Relaxed structures: F-43m ZnSe(110) on P21/c Ca3WO6(010)

2 cells of ZnSe(110) on 1 of Ca3WO6(010), with [001] along [100]; the film is strained by −0.1% and −2.3% in the plane and +1.2% along its normal. The learned potential PET-MAD placed the film on the substrate, for up to three pairs of terminations. DFT then relaxed up to 6 Å on each side of the interface, with the rest of the substrate held and the rest of the film rigid, and the same atoms of each slab alone.

The interface (21 Ca, 42 O, 20 Se, 7 W and 20 Zn atoms), relaxed in r2SCAN+rVV10:
110
Lattice="5.5181 0 0 -0.049 7.967 0 0 0 53.76" pbc="T T F"
O 0.606 3.938 7.209
O 1.23 0.203 7.296
O 3.312 1.771 7.746
Ca 2.671 3.963 7.886
Ca 0.148 5.954 7.932
Ca -0.004 2.08 8.197
W 2.682 0.155 8.395
O 2.414 6.21 8.374
O 4.418 7.691 8.921
O 4.513 4.571 9.485
O 1.937 0.573 9.976
O 1.608 3.686 10.002
O 4.903 2.21 10.626
Ca 2.814 5.79 10.721
Ca 5.451 0.039 11.016
W -0.005 3.988 10.973
O 0.58 5.817 11.291
Ca 2.705 2.197 11.442
O 3.951 4.345 12.081
O 3.631 7.401 12.32
O 0.896 3.417 12.622
O 1.186 0.404 12.908
O 3.387 1.795 13.613
Ca 5.389 6.024 13.576
W 2.759 0 13.924
Ca 2.735 3.983 13.924
O 2.082 6.172 14.235
Ca 0.08 1.944 14.272
O 4.283 7.563 14.94
O 4.573 4.55 15.226
O 1.838 0.566 15.528
O 1.548 3.579 15.814
O 4.866 2.189 16.518
Ca 2.815 5.927 16.482
Ca 0 0 16.83
W -0.025 3.983 16.83
O 0.604 5.778 17.141
Ca 2.654 2.04 17.177
O 3.921 4.388 17.845
O 3.631 7.401 18.132
O 0.896 3.417 18.433
O 1.186 0.404 18.72
O 3.387 1.795 19.424
Ca 5.389 6.024 19.388
W 2.759 0 19.735
Ca 2.735 3.983 19.735
O 2.082 6.172 20.047
Ca 0.08 1.944 20.083
O 4.283 7.563 20.751
O 4.573 4.55 21.037
O 1.839 0.612 21.326
O 1.546 3.656 21.605
Ca 2.761 5.784 22.282
O 4.926 2.154 22.359
Ca 0.022 7.941 22.61
W 5.475 3.993 22.672
Ca 2.701 2.206 22.924
O 0.531 5.783 22.991
O 3.532 7.545 23.648
O 3.884 4.274 23.651
O 0.925 3.432 24.217
O 0.949 0.183 24.816
O 3.039 1.716 25.165
W 2.697 7.78 25.231
Ca 5.375 5.804 25.357
O 2.238 6.011 25.392
Ca 5.235 1.998 25.615
Ca 2.52 3.841 25.996
O 4.625 3.99 26.484
O 4.065 7.673 26.497
Se 1.109 1.827 28.147
Se 1.115 5.878 28.245
Zn 5.214 3.909 28.311
Zn 5.111 7.772 28.268
Zn 2.369 1.852 30.243
Se 3.748 3.854 30.239
Zn 2.361 5.863 30.3
Se 3.748 7.855 30.259
Se 1.02 1.873 32.267
Zn 5.115 3.846 32.261
Se 0.98 5.846 32.292
Zn 5.115 7.843 32.278
Zn 2.384 1.863 34.291
Se 3.764 3.86 34.291
Zn 2.36 5.846 34.291
Se 3.74 7.844 34.291
Se 1.017 1.868 36.31
Zn 5.131 3.854 36.31
Se 0.993 5.852 36.31
Zn 5.107 7.838 36.31
Zn 2.384 1.863 38.329
Se 3.764 3.86 38.329
Zn 2.36 5.846 38.329
Se 3.74 7.844 38.329
Se 1.017 1.868 40.348
Zn 5.131 3.854 40.348
Se 0.993 5.852 40.348
Zn 5.107 7.838 40.348
Zn 2.396 1.868 42.338
Zn 2.372 5.851 42.338
Se 3.782 3.865 42.384
Se 3.758 7.849 42.384
Se 1.011 1.878 44.351
Se 0.986 5.862 44.351
Zn 5.112 3.865 44.466
Zn 5.088 7.848 44.466
Zn 2.795 1.87 45.931
Zn 2.77 5.853 45.931
Se 3.898 3.868 46.569
Se 3.874 7.852 46.569

The strained slab of F-43m ZnSe(110) alone (20 Se and 20 Zn atoms), relaxed in r2SCAN+rVV10:
40
Lattice="5.5181 0 0 -0.049 7.967 0 0 0 32" pbc="T T F"
Se 1.15 1.865 6.751
Se 1.126 5.848 6.751
Zn 0.022 3.85 7.388
Zn -0.002 7.833 7.388
Zn 2.365 1.861 8.853
Zn 2.341 5.845 8.853
Se 3.757 3.858 8.969
Se 3.733 7.841 8.969
Se 1.036 1.861 10.936
Se 1.011 5.845 10.936
Zn 5.143 3.848 10.98
Zn 5.119 7.831 10.98
Zn 2.384 1.851 12.972
Se 3.764 3.848 12.972
Zn 2.359 5.834 12.972
Se 3.739 7.832 12.972
Se 1.017 1.857 14.991
Zn 5.131 3.842 14.991
Se 0.992 5.84 14.991
Zn 5.106 7.826 14.991
Zn 2.384 1.851 17.01
Se 3.764 3.848 17.01
Zn 2.359 5.834 17.01
Se 3.739 7.832 17.01
Se 1.017 1.857 19.029
Zn 5.131 3.842 19.029
Se 0.992 5.84 19.029
Zn 5.106 7.826 19.029
Zn 2.396 1.856 21.019
Zn 2.371 5.839 21.019
Se 3.782 3.853 21.065
Se 3.757 7.837 21.065
Se 1.01 1.866 23.032
Se 0.986 5.85 23.032
Zn 5.112 3.853 23.147
Zn 5.088 7.837 23.147
Zn 2.794 1.858 24.612
Zn 2.77 5.841 24.612
Se 3.898 3.856 25.249
Se 3.873 7.84 25.249

The interface (21 Ca, 42 O, 20 Se, 7 W and 20 Zn atoms), relaxed in r2SCAN+rVV10:
110
Lattice="5.5181 0 0 -0.049 7.967 0 0 0 53.76" pbc="T T F"
O 3.749 7.2 6.79
O 1.146 0.306 7.31
O 3.401 1.782 7.933
W 2.743 7.961 8.049
Ca -0.034 6.349 8.073
Ca 2.848 3.916 8.379
O 2.144 6.034 8.483
Ca 0.05 1.694 8.77
O 4.71 4.478 9.396
O 4.231 7.63 9.366
O 1.778 0.382 9.88
O 1.512 3.42 10.06
Ca 2.775 6.134 10.703
O 4.821 2.172 10.899
W 5.488 3.963 11.133
Ca 5.458 7.935 11.2
Ca 2.615 1.905 11.437
O 0.619 5.74 11.417
O 3.917 4.434 12.068
O 3.631 7.401 12.433
O 0.896 3.417 12.735
O 1.186 0.404 13.021
O 3.387 1.795 13.726
Ca 5.389 6.024 13.689
W 2.759 0 14.037
Ca 2.735 3.983 14.037
O 2.082 6.172 14.348
Ca 0.08 1.944 14.384
O 4.283 7.563 15.053
O 4.573 4.55 15.339
O 1.838 0.566 15.64
O 1.548 3.579 15.927
O 4.866 2.189 16.631
Ca 2.815 5.927 16.595
Ca 0 0 16.942
W -0.025 3.983 16.942
Ca 2.654 2.04 17.29
O 0.604 5.778 17.254
O 3.921 4.388 17.958
O 3.631 7.401 18.244
O 0.896 3.417 18.546
O 1.186 0.404 18.832
O 3.387 1.795 19.537
Ca 5.389 6.024 19.5
W 2.759 0 19.848
Ca 2.735 3.983 19.848
Ca 0.08 1.944 20.196
O 2.082 6.172 20.159
O 4.283 7.563 20.864
O 4.573 4.55 21.15
O 1.828 0.609 21.401
O 1.582 3.584 21.812
Ca 2.85 5.963 22.433
O 4.893 2.232 22.487
Ca 0.023 0.021 22.662
W -0.004 4.016 22.763
O 0.625 5.816 22.969
Ca 2.675 1.939 23.122
O 3.989 4.487 23.866
O 3.67 7.524 23.91
O 1.259 0.376 24.46
O 0.878 3.547 24.475
Ca -0.017 6.194 25.144
O 3.322 1.893 25.313
W 2.765 7.947 25.645
Ca 2.744 4.013 25.688
Ca 0.038 1.705 25.768
O 2.18 6.171 25.82
O 4.414 7.74 26.394
O 1.771 0.575 27.069
Se 5.012 5.794 28.449
Se 4.847 1.999 28.645
Zn 0.71 7.946 28.605
Zn 0.546 3.882 29.321
Zn 3.702 5.942 30.526
Se 2.186 7.838 30.6
Zn 3.62 1.833 30.714
Se 2.349 3.91 30.808
Se 5.053 1.872 32.695
Zn 0.863 3.914 32.749
Se 4.985 5.894 32.651
Zn 0.907 7.849 32.677
Zn 3.681 1.896 34.712
Se 2.277 3.882 34.712
Zn 3.657 5.879 34.712
Se 2.252 7.865 34.712
Se 5.048 1.89 36.731
Zn 0.91 3.888 36.731
Se 5.024 5.873 36.731
Zn 0.885 7.871 36.731
Se 2.277 3.882 38.75
Se 2.252 7.865 38.75
Zn 3.681 1.896 38.75
Zn 3.657 5.879 38.75
Se 5.048 1.89 40.769
Zn 0.91 3.888 40.769
Se 5.024 5.873 40.769
Zn 0.885 7.871 40.769
Zn 3.669 1.891 42.759
Se 2.259 3.877 42.805
Zn 3.645 5.874 42.759
Se 2.234 7.86 42.805
Se 5.055 1.88 44.772
Se 5.03 5.864 44.772
Zn 0.929 3.877 44.887
Zn 0.904 7.861 44.887
Zn 3.271 1.889 46.352
Zn 3.246 5.872 46.352
Se 2.143 3.874 46.99
Se 2.118 7.857 46.99
